Relaxed surfaces of TiO2 (C2/m)

Miller indices refer to the conventional cell with roughly a = 15.0 Å, b = 3.7 Å, c = 10.3 Å, beta = 133.2°. A slab's termination, or an adsorbate's site, needn't be the most stable one. Unless it was free, the lattice is the bulk crystal's, which may come from another functional.

A (110) slab with H added as an adsorbate (HO36Ti18, net moment 1 μB), relaxed in r2SCAN with the first 36 atoms held:
55
Lattice="7.598 0 0 -0.7619 7.8745 0 0 0 24.3523" pbc="T T F"
O 0.668 5.024 6.065
O 3.483 7.664 6.304
O 6.968 2.361 6.474
O 3.378 4.792 6.663
O 2.019 1.979 6.945
Ti 1.86 3.904 6.861
O 6.189 7.208 6.857
Ti 4.434 6.287 7.1
Ti 0.322 0.997 7.205
Ti -0.106 5.881 7.497
O 5.864 4.821 7.551
O 0.982 7.463 7.565
Ti 3.388 0.595 7.685
O 4.509 2.126 7.902
Ti 6.029 2.981 7.983
O 1.045 4.398 8.425
O 3.758 6.899 8.619
O 7.293 1.557 8.773
O -0.368 6.145 9.545
O 3.098 0.678 9.739
O 6.219 3.449 9.957
Ti 0.795 4.74 10.355
O 5.912 0.293 10.648
Ti 3.442 7.121 10.598
O 2.218 5.687 10.681
Ti 7.061 1.84 10.778
O 1.117 2.922 10.817
O 4.804 5.747 11.035
Ti 6.457 6.83 11.075
O 0.77 0.503 11.205
O 3.702 2.983 11.172
Ti 2.479 1.549 11.255
Ti 5.125 3.93 11.498
O -0.299 5.22 11.895
O 3.584 0.117 12.114
O 6.288 2.524 12.307
O 6.209 7.112 13.09
O 2.204 1.791 13.279
O 4.824 4.247 13.426
Ti -0.109 5.704 13.861
O 1.43 6.487 13.933
Ti 3.331 0.154 14.071
Ti 5.983 2.782 14.339
O 0.073 3.854 14.285
O 4.911 1.245 14.351
Ti 1.411 2.479 14.711
Ti 5.606 7.691 14.661
O 3.924 6.686 14.899
O 7.318 1.488 15.009
Ti 4.034 4.758 14.993
O 2.529 3.829 15.285
O 6.656 6.438 15.423
O 2.292 0.916 15.647
O 5.261 3.726 15.793
H 1.678 0.273 16.027

A (110) slab with H added as an adsorbate (HO36Ti18, net moment 1 μB), relaxed in r2SCAN with the first 36 atoms held:
55
Lattice="7.598 0 0 -0.7619 7.8745 0 0 0 24.3523" pbc="T T F"
O 0.668 5.024 6.065
O 3.483 7.664 6.304
O 6.968 2.361 6.474
O 3.378 4.792 6.663
O 2.019 1.979 6.945
Ti 1.86 3.904 6.861
O 6.189 7.208 6.857
Ti 4.434 6.287 7.1
Ti 0.322 0.997 7.205
Ti -0.106 5.881 7.497
O 5.864 4.821 7.551
O 0.982 7.463 7.565
Ti 3.388 0.595 7.685
O 4.509 2.126 7.902
Ti 6.029 2.981 7.983
O 1.045 4.398 8.425
O 3.758 6.899 8.619
O 7.293 1.557 8.773
O -0.368 6.145 9.545
O 3.098 0.678 9.739
O 6.219 3.449 9.957
Ti 0.795 4.74 10.355
O 5.912 0.293 10.648
Ti 3.442 7.121 10.598
O 2.218 5.687 10.681
Ti 7.061 1.84 10.778
O 1.117 2.922 10.817
O 4.804 5.747 11.035
Ti 6.457 6.83 11.075
O 0.77 0.503 11.205
O 3.702 2.983 11.172
Ti 2.479 1.549 11.255
Ti 5.125 3.93 11.498
O -0.299 5.22 11.895
O 3.584 0.117 12.114
O 6.288 2.524 12.307
O 6.165 7.139 13.078
O 2.141 1.744 13.236
O 4.981 4.347 13.432
Ti -0.201 5.695 13.83
O 1.324 6.505 13.912
Ti 3.165 0.119 14.092
Ti 6.145 2.912 14.33
O 0.114 3.904 14.346
O 4.818 1.353 14.558
Ti 5.577 7.683 14.661
Ti 1.518 2.361 14.778
O 3.863 6.729 14.833
O 7.312 1.482 14.942
Ti 4.104 4.808 14.992
O 2.632 3.873 15.147
H 4.426 1.62 15.408
O 6.492 6.36 15.405
O 2.401 0.997 15.576
O 5.32 3.693 15.79

A (110) slab with H added as an adsorbate (HO36Ti18, net moment 1 μB), relaxed in HSE06+D4 with the first 36 atoms held:
55
Lattice="7.598 0 0 -0.7619 7.8745 0 0 0 24.3523" pbc="T T F"
O 0.668 5.024 6.065
O 3.483 7.664 6.304
O 6.968 2.361 6.474
O 3.378 4.792 6.663
O 2.019 1.979 6.945
Ti 1.86 3.904 6.861
O 6.189 7.208 6.857
Ti 4.434 6.287 7.1
Ti 0.322 0.997 7.205
Ti -0.106 5.881 7.497
O 5.864 4.821 7.551
O 0.982 7.463 7.565
Ti 3.388 0.595 7.685
O 4.509 2.126 7.902
Ti 6.029 2.981 7.983
O 1.045 4.398 8.425
O 3.758 6.899 8.619
O 7.293 1.557 8.773
O -0.368 6.145 9.545
O 3.098 0.678 9.739
O 6.219 3.449 9.957
Ti 0.795 4.74 10.355
O 5.912 0.293 10.648
Ti 3.442 7.121 10.598
O 2.218 5.687 10.681
Ti 7.061 1.84 10.778
O 1.117 2.922 10.817
O 4.804 5.747 11.035
Ti 6.457 6.83 11.075
O 0.77 0.503 11.205
O 3.702 2.983 11.172
Ti 2.479 1.549 11.255
Ti 5.125 3.93 11.498
O -0.299 5.22 11.895
O 3.584 0.117 12.114
O 6.288 2.524 12.307
O 6.246 7.099 13.078
O 2.176 1.81 13.253
O 4.836 4.228 13.398
Ti -0.053 5.73 13.851
O 1.452 6.487 13.924
Ti 3.339 0.254 14.099
Ti 6.011 2.796 14.328
O 0.069 3.854 14.272
O 4.964 1.235 14.379
Ti 5.638 7.669 14.645
Ti 1.417 2.485 14.693
O 4.028 6.632 14.922
O 7.326 1.508 14.96
Ti 4.039 4.758 14.95
O 2.532 3.842 15.233
O 6.727 6.476 15.4
O 2.23 0.981 15.687
O 5.276 3.725 15.741
H 1.674 0.368 16.175
